Relaxed structures from a DFT study of antisite disorder in NbSi2 (P6222); long-range order parameter 0.50, where 1 is ordered and 0 random

They can include metastable forms, forms that only their symmetry keeps from distorting, and reference structures, such as a clean host or a free molecule. Many lattices were held, and may come from another functional. Learned potentials proposed many of the starting structures, and made any amorphous part.

A periodic cell (63 Nb and 126 Si atoms), relaxed in PBEsol with the lattice free:
189
Lattice="-12.1722 4.3389 0.0586 2.404 4.065 -13.4579 -7.1469 -12.6585 -6.8647" pbc="T T T"
Si -15.28 -3.78 -19.279
Si -8.516 -5.018 -19.066
Nb -5.573 -8.658 -19.025
Nb -10.796 -6.418 -19.049
Nb -12.997 -5.009 -18.59
Si -4.779 -6.808 -17.344
Nb -12.034 -0.118 -17.186
Si -5.057 -3.644 -17.03
Si -9.656 -1.423 -17.028
Si -9.564 -7.021 -16.9
Si -7.457 -5.722 -16.945
Nb -2.871 -5.017 -16.909
Nb -9.67 -4.225 -16.873
Si -12.194 -2.935 -16.917
Si -7.447 -2.817 -16.877
Nb -14.703 -4 -16.807
Nb -7.027 -8.316 -16.485
Nb -11.925 -5.817 -15.951
Nb -9.315 1.09 -16.028
Nb -1.358 -2.442 -15.294
Nb -5.538 -5.488 -15.197
Si -3.617 -0.997 -15.096
Si -3.66 -3.531 -14.858
Nb -5.988 -2.185 -14.852
Si -13.368 -0.698 -14.869
Si -7.959 -3.979 -14.782
Si -13.012 -3.644 -14.769
Si -15.231 -2.374 -14.754
Nb -10.88 -2.02 -14.79
Si -8.327 -0.897 -14.761
Si -6.037 0.406 -14.794
Si -11.33 0.513 -14.672
Si -4.129 1.878 -14.668
Nb -9.899 -8.319 -14.592
Si -15.476 -5.019 -14.556
Si -11.563 3.544 -14.58
Si -9.832 -5.571 -14.539
Nb -1.664 0.529 -14.455
Si -8.348 2.865 -14.5
Si -7.677 -6.771 -14.367
Nb -10.884 6.046 -14.438
Si -5.348 -7.929 -14.229
Si -6.07 3.48 -14.204
Si -13.437 -6.487 -14
Si -10.029 1.903 -13.103
Si -4.504 -4.602 -12.899
Nb -8.679 -2.291 -12.693
Nb -13.397 -2.05 -12.712
Nb -3.418 -1.955 -12.65
Nb -12.675 1.468 -12.694
Nb -1.181 5.051 -12.703
Si -11.118 -3.572 -12.62
Si -3.429 0.876 -12.57
Nb -11.166 -6.283 -12.437
Si -8.557 -4.967 -12.45
Si -13.418 -4.668 -12.404
Si -11.033 -0.787 -12.38
Si -8.548 -7.863 -12.313
Si -6.045 -2.714 -12.341
Si -6.277 -9.072 -12.205
Nb -6.185 -6.404 -12.204
Nb -6.014 -0.06 -12.176
Si -8.586 0.252 -12.165
Nb -8.382 6.233 -12.19
Si -13.348 -7.985 -12.053
Nb -1.016 2.188 -12.115
Si -3.355 3.473 -12.106
Si -6.026 4.981 -12.097
Si -15.798 -2.66 -11.981
Si -1.16 -0.427 -12.042
Si -8.564 3.615 -12.021
Si -6.423 2.531 -11.939
Si -16.559 -6.342 -11.723
Si -10.828 5.611 -11.694
Si -2.433 -4.18 -11.475
Si -4.708 1.415 -10.579
Si -11.58 -8.378 -10.476
Si -11.932 -2.463 -10.469
Nb -4.886 -3.944 -10.362
Si -9.766 -6.702 -10.321
Si -7.345 -4.959 -10.304
Nb -9.804 -4.011 -10.331
Si -4.783 -1.306 -10.273
Si -11.925 2.761 -10.316
Si -7.284 -7.522 -10.184
Si -14.633 -7.347 -10.18
Si -14.44 -4.651 -10.233
Nb -7.334 -2.155 -10.214
Nb -12.219 0.194 -10.194
Si -9.729 -10.161 -10.071
Nb -4.846 -8.546 -10.084
Si -12.017 -5.405 -10.124
Si -2.439 -0.97 -10.083
Si -9.741 1.73 -10.147
Nb -9.731 -0.847 -9.954
Si -7.318 0.598 -9.952
Si -2.153 3.019 -9.997
Nb -4.849 3.964 -10.007
Si -7.082 5.742 -9.897
Nb -14.417 -1.954 -9.762
Si -9.746 7.073 -9.838
Nb -0.448 0.789 -9.699
Nb -9.498 4.343 -9.676
Si -4.907 -6.2 -9.584
Si -7.249 3.013 -9.429
Si -3.326 -3.064 -8.627
Si -3.696 1.749 -8.482
Si -8.451 -9.198 -8.275
Si -15.903 -5.674 -8.307
Si -8.799 -3.022 -8.17
Si -11.02 -7.522 -8.149
Nb -8.5 -6.476 -8.122
Nb -13.363 -6.288 -8.071
Si -13.3 -3.651 -8.087
Si -11.28 -9.984 -8.022
Si -6.304 -8.067 -7.98
Si -6.467 -4.821 -8.043
Si -15.726 -3.144 -7.976
Nb -1.122 -1.983 -8.019
Si -13.642 -0.294 -7.985
Nb -6.219 -10.747 -7.896
Si -13.456 -8.951 -7.906
Nb -5.859 -2.213 -7.906
Si -8.103 -0.71 -7.923
Si -0.86 2.66 -7.899
Nb -10.845 -4.755 -7.785
Si -11.124 0.687 -7.808
Si -15.867 -8.058 -7.705
Si -9.181 2.442 -7.72
Si -11.165 3.921 -7.719
Nb -11.44 -1.93 -7.637
Si -5.987 0.596 -7.56
Si -3.693 -0.848 -7.456
Si -5.414 3.43 -7.466
Nb -10.601 6.467 -7.377
Si -1.554 0.395 -7.263
Nb -4.069 -5.074 -7.152
Si -8.442 5.009 -7.247
Si -8.515 -10.202 -6.042
Si -8.562 -4.869 -6.001
Si -3.625 -2.861 -5.948
Si -6.073 -9.328 -5.823
Si -8.632 -7.798 -5.782
Nb -6.278 -6.599 -5.759
Nb -15.686 -6.279 -5.76
Si -13.241 -5.075 -5.831
Si -16.1 -3.789 -5.786
Si -6.268 -3.657 -5.85
Si -13.575 -2.511 -5.827
Si -13.245 -7.691 -5.729
Nb -10.89 -6.452 -5.689
Nb -8.509 -2.164 -5.728
Si -7.725 0.217 -5.659
Nb -11.092 2.187 -5.657
Si -3.708 3.227 -5.638
Si -10.855 -0.432 -5.502
Nb -13.642 0.073 -5.465
Si -3.563 0.813 -5.527
Si -11.087 -3.312 -5.421
Si -1.415 -1.546 -5.359
Nb -1.292 2.108 -5.443
Si -8.562 3.183 -5.444
Si -11.33 4.789 -5.408
Nb -5.288 -1.055 -5.253
Nb -6.067 2.031 -5.301
Si -4.118 -6.542 -4.265
Nb -4.789 -4.19 -3.915
Nb -9.343 1.182 -3.769
Si -7.202 -5.311 -3.688
Nb -9.529 -4.211 -3.624
Si -7.138 -2.841 -3.61
Si -13.859 -1.65 -3.418
Si -9.651 -1.475 -3.374
Nb -2.459 -0.24 -3.387
Si -2.344 -3.02 -3.29
Si -4.795 1.073 -3.274
Si -0.083 1.184 -3.313
Si -12.107 2.825 -3.234
Si -7.334 2.834 -3.198
Nb -9.823 4.161 -3.227
Nb -11.987 0.058 -3.081
Si -4.659 -1.747 -2.891
Nb -7.089 -0.266 -2.929
Si -1.411 0.54 -1.182
Si -10.671 1.19 -1.237
Si -3.373 -0.926 -1.016
Nb -8.258 2.002 -0.957
Si -11.269 3.635 -0.971
Si -5.785 0.729 -0.909

A periodic cell (63 Nb and 126 Si atoms), relaxed in PBEsol with the lattice free:
189
Lattice="-2.4145 4.1621 13.4652 11.9123 -4.5147 6.8155 6.9756 12.8133 -0.1521" pbc="T T T"
Si 3.807 4.692 0.71
Nb 5.474 6.623 0.942
Nb 7.959 10.558 0.917
Si 5.377 9.315 0.974
Si 1.178 0.408 1.11
Nb 3.376 2.109 1.093
Si 9.316 9.978 3.077
Nb 4.567 4.178 3.244
Nb 6.694 8.439 3.23
Si 4.48 9.919 3.231
Si 6.822 11.283 3.189
Si -0.138 0.923 3.346
Si 6.614 5.672 3.254
Si 9.316 7.574 3.346
Si 4.698 -1.401 3.398
Nb 2.269 -0.156 3.383
Nb 7.086 -0.118 3.432
Si 4.619 1.41 3.399
Si 6.97 2.628 3.402
Si 2.418 2.703 3.443
Si 4.401 6.989 3.427
Nb 11.73 8.754 3.403
Si 2.394 5.389 3.721
Si 9.911 4.558 4.008
Si 9.067 0.431 5.101
Nb 10.895 2.336 5.341
Si 8.36 3.281 5.284
Nb 8.149 6.273 5.326
Si 8.038 9.221 5.339
Si 3.431 9.155 5.429
Nb 5.607 10.594 5.407
Nb 1.053 1.892 5.468
Si 5.75 5.148 5.536
Si 10.407 8.041 5.522
Si 13.632 8.75 5.458
Nb 10.339 10.711 5.539
Si 7.955 11.963 5.488
Si 5.665 13.337 5.491
Si 7.754 -1.833 5.62
Si 5.631 -0.756 5.596
Si 5.736 7.822 5.617
Si 3.425 0.617 5.652
Si 6.279 1.595 5.682
Nb 4.075 3.163 5.675
Si 1.286 4.905 5.756
Si 10.94 5.777 5.887
Si 13.622 6.14 5.933
Nb 3.477 6.519 5.98
Nb 13.341 0.471 6.505
Nb 8.521 1.611 7.332
Si 14.893 2.53 7.421
Si 7.874 4.209 7.435
Nb 15.618 9.351 7.356
Si 11.045 3.908 7.471
Si 11.001 0.942 7.608
Si 10.694 9.155 7.629
Nb 12.928 10.64 7.638
Si 11.098 -2.858 7.709
Si 9.336 6.099 7.732
Si 6.517 9.599 7.691
Si 8.646 10.833 7.708
Si 5.244 11.905 7.657
Si 10.797 12.187 7.736
Si 8.111 13.48 7.665
Nb 0.852 3.365 7.778
Si 5.528 3.776 7.752
Si 13.381 4.354 7.777
Si 7.249 7.317 7.765
Si 17.459 7.384 7.798
Si 13.082 7.938 7.768
Si 8.521 -0.91 7.873
Si 3.153 4.642 7.875
Nb 5.549 14.547 7.884
Si 6.001 0.591 8.025
Si 3.529 8.199 8.046
Nb 3.614 1.981 8.099
Si 5.166 6.194 8.114
Nb 15.064 6.257 8.06
Nb 1.259 6.428 8.061
Si 12.794 -1.256 8.203
Si 13.016 1.74 8.798
Nb 6.943 2.607 9.497
Nb 9.487 4.201 9.516
Si 9.515 1.539 9.638
Si 14.138 9.819 9.846
Nb 4.616 9.922 9.786
Nb 9.165 12.367 9.768
Nb 11.625 8.67 9.899
Si 11.8 11.413 9.908
Si 7.194 14.115 9.885
Si 9.503 -1.97 9.954
Si 11.935 3.492 10.048
Si 6.761 11.315 10.001
Si 4.964 13.12 9.994
Nb 7.407 -0.145 10.119
Si 2.363 2.874 10.136
Si 11.106 6.197 10.113
Nb 8.671 7.107 10.121
Si 13.856 7.353 10.064
Nb 16.346 8.213 10.106
Nb -0.13 4.012 10.239
Si 13.89 4.951 10.166
Si 2.239 5.308 10.196
Si 11.76 -1.137 10.34
Nb 4.73 4.419 10.254
Si 2.396 7.828 10.251
Si 9.227 9.653 10.251
Si 4.9 7.204 10.371
Si 6.797 8.749 10.777
Nb 4.335 1.154 10.91
Si 7.445 4.686 11.059
Si 10.721 0.677 11.505
Si 8.09 11.76 11.945
Nb 9.192 2.694 11.951
Si 10.059 5.208 12.038
Si 3.656 11.622 11.984
Si 0.857 7.535 12.135
Si 12.825 9.208 12.092
Si 12.9 12.233 12.137
Nb 12.645 6.386 12.205
Si 15.028 7.694 12.235
Si 3.666 9.106 12.22
Nb 15.267 10.469 12.195
Nb 10.569 10.819 12.215
Nb 8.109 14.834 12.216
Si 11.981 2.521 12.256
Nb 3.422 6.301 12.343
Si 6.037 13.212 12.292
Si 3.853 14.447 12.284
Nb 6.289 2.277 12.428
Si -1.268 3.408 12.421
Si 3.491 3.491 12.402
Si 1.152 4.761 12.426
Si 8.349 0.332 12.523
Nb 5.898 10.563 12.543
Si 5.666 4.845 12.64
Si 7.895 6.76 12.643
Nb 10.195 8.07 12.594
Si 10.732 -1.331 12.735
Si 9.96 13.214 12.704
Si 5.87 8.039 12.985
Si 13.385 4.166 13.48
Si 8.353 9.792 13.521
Nb 8.346 4.677 14.091
Si 10.696 6.211 14.326
Si 12.77 7.952 14.263
Nb 12.842 10.698 14.277
Nb 10.906 3.51 14.384
Nb 14.777 6.278 14.373
Si 15.022 8.992 14.422
Nb 8.079 12.445 14.375
Si 5.883 0.635 14.459
Si 5.44 12.122 14.512
Si 8.41 -1.014 14.573
Nb 3.604 2.15 14.647
Si 1.183 3.357 14.637
Nb 3.929 8.113 14.635
Nb 8.341 1.706 14.702
Si 3.409 4.971 14.692
Nb 5.954 6.223 14.703
Si 10.717 12.192 14.715
Si 10.777 0.65 14.755
Si 6.047 3.444 14.775
Si 10.855 9.215 15.061
Nb 8.643 7.736 15.171
Nb 6.342 9.708 15.315
Si 12.722 4.849 15.73
Si 8.861 10.459 15.987
Si 9.17 3.405 16.269
Nb 14.088 12.66 16.446
Si 7.651 5.638 16.499
Si 12.101 7.451 16.572
Si 14.677 7.554 16.644
Si 13.85 9.964 16.606
Si 11.76 13.936 16.625
Nb 10.377 5.523 16.78
Si 16.24 11.118 16.822
Si 9.503 0.769 16.91
Si 11.552 2.332 16.85
Si 6.961 2.48 16.934
Nb 11.552 11.067 16.945
Nb 10.119 8.756 17.565
Nb 13.36 5.587 18.08
Si 8.957 3.742 18.58
Si 7.889 0.998 18.861
Si 11.142 6.897 18.894
Nb 13.357 8.514 18.919
Nb 13.644 11.449 18.891
Nb 10.535 1.585 19.202
